Relaxed surfaces of Cs2TeSe3 (P21/c)

Miller indices refer to the conventional cell with roughly a = 10.4 Å, b = 13.0 Å, c = 17.3 Å, beta = 124.4°. A slab's termination, or an adsorbate's site, needn't be the most stable one. Unless it was free, the lattice is the bulk crystal's, which may come from another functional.

A (120) slab (48 Cs, 72 Se and 24 Te atoms), relaxed in r2SCAN+rVV10 with the first 66 atoms held:
144
Lattice="17.3648 0 0 5.5818 21.3614 0 0 0 32.3684" pbc="T T F"
Se 6.3 5.643 12.648
Te 10.476 10.735 12.565
Cs 9.667 6.855 12.926
Cs 20.835 16.596 13.095
Se 18.784 19.839 13.104
Se 15.993 8.979 13.34
Se 1.059 1.636 13.435
Cs 16.425 17.022 13.382
Se 1.753 6.485 13.481
Se 9.41 12.666 13.737
Cs 12.104 2.129 13.836
Se 10.105 17.515 13.783
Se 12.535 10.172 13.878
Cs 7.694 2.555 14.123
Se 15.326 20.673 14.114
Cs 18.862 12.296 14.292
Se 4.863 13.508 14.57
Te 18.052 8.416 14.653
Te 3.046 1.074 14.852
Se 4.287 3.223 14.992
Se 15.559 13.849 14.95
Te 13.267 19.556 15.004
Se 14.983 3.68 15.221
Cs 13.561 6.948 15.385
Te 5.836 11.35 15.383
Cs 12.152 14.864 15.365
Se 5.553 18.298 15.562
Cs 7.742 15.253 15.7
Se 10.436 4.707 15.812
Cs 4.879 6.665 15.756
Se 8.402 8.209 16.013
Cs 16.071 0.273 16.052
Se 18.787 15.77 16.07
Cs 18.349 4.269 16.316
Se 3.85 10.132 16.299
Se 14.235 17.694 16.355
Cs 17.758 19.238 16.612
Se 12.201 21.196 16.556
Cs 14.895 10.649 16.668
Se 17.084 7.604 16.806
Cs 10.485 11.039 17.003
Te 16.801 14.552 16.986
Cs 9.076 18.955 16.984
Se 2.073 0.861 17.148
Se 12.768 1.318 17.376
Te 9.37 6.347 17.365
Se 7.078 12.053 17.418
Te 14.01 3.467 17.516
Te 4.585 17.487 17.715
Se 17.774 12.395 17.798
Cs 3.775 13.607 18.076
Cs 9.361 1.986 18.246
Se 7.311 5.23 18.255
Cs 4.951 2.413 18.532
Se 10.102 15.731 18.491
Se 12.532 8.388 18.586
Se 13.227 13.237 18.632
Se 15.996 2.905 18.933
Se 20.884 19.418 18.887
Cs 6.212 8.881 18.987
Se 6.644 16.924 19.028
Se 3.853 6.064 19.264
Cs 19.167 9.307 19.273
Cs 12.97 19.048 19.442
Se 16.337 20.26 19.72
Te 12.161 15.168 19.803
Se 12.439 16.331 8.373
Se 4.617 2.589 8.604
Cs 6.307 16.955 8.651
Se 7.573 0.001 8.776
Cs 7.355 5.408 9.059
Se 10.862 6.548 9.16
Cs 19.068 17.426 9.534
Se 4.152 6.991 9.696
Te 14.414 15.777 9.684
Te 19.551 13.094 9.946
Se 4.12 14.674 9.935
Se 15.696 17.928 9.884
Te 6.436 1.735 10.084
Se 9.099 18.339 10.084
Cs 2.266 0.259 10.16
Te 11.777 4.502 10.194
Se 11.392 11.562 10.415
Cs 18.447 8.403 10.473
Cs 16.345 21.334 10.473
Cs 13.348 8.519 10.617
Se 7.45 8.85 10.734
Se 22.002 19.311 10.692
Se 14.353 1.392 10.77
Cs 10.28 14.963 10.952
Se 9.765 3.412 11.193
Cs 12.423 18.899 11.18
Se 3.008 11.147 11.256
Cs 6.443 12.284 11.447
Se 17.906 14.335 11.356
Cs 3.42 3.964 11.646
Te 5.416 7.805 11.682
Cs 14.834 12.253 11.879
Se 5.273 0.645 12.069
Cs 16.346 4.172 12.128
Se 13.59 15.494 12.069
Se 6.862 15.937 12.106
Se 13.055 5.369 12.185
Te 20.862 20.952 12.201
Te 8.112 18.084 12.368
Te 14.525 7.819 20
Cs 0.709 0.369 20.24
Te 1.775 4.95 20.167
Se 9.582 20.534 20.184
Se 11.782 3.897 20.299
Se 15.775 9.966 20.263
Se 9.047 10.409 20.3
Cs 7.803 13.65 20.489
Cs 13.635 0.577 20.722
Te 17.221 18.098 20.686
Cs 16.194 13.619 20.922
Se 4.731 11.568 21.012
Se 19.629 14.756 21.112
Se 7.29 1.13 21.176
Cs 10.214 7.004 21.188
Cs 12.357 10.94 21.416
Se 2.702 3.15 21.599
Se 15.187 17.052 21.634
Se 18 6.592 21.676
Cs 9.289 17.384 21.751
Cs 6.293 4.569 21.895
Cs 21.555 17.5 21.896
Se 11.245 14.341 21.954
Te 5.278 0.039 22.174
Cs 14.789 4.283 22.208
Te 10.619 2.806 22.285
Se 13.538 7.564 22.285
Se 18.517 11.229 22.433
Te 20.451 12.809 22.422
Se 6.941 7.975 22.485
Te 8.223 10.126 22.684
Se 18.485 18.911 22.673
Cs 3.569 8.477 22.834
Se 11.775 19.355 23.209
Cs 15.282 20.495 23.309
Se 9.482 4.541 23.593
Cs 16.33 8.948 23.718
Se 12.438 1.952 23.764
Se 10.198 9.572 23.995
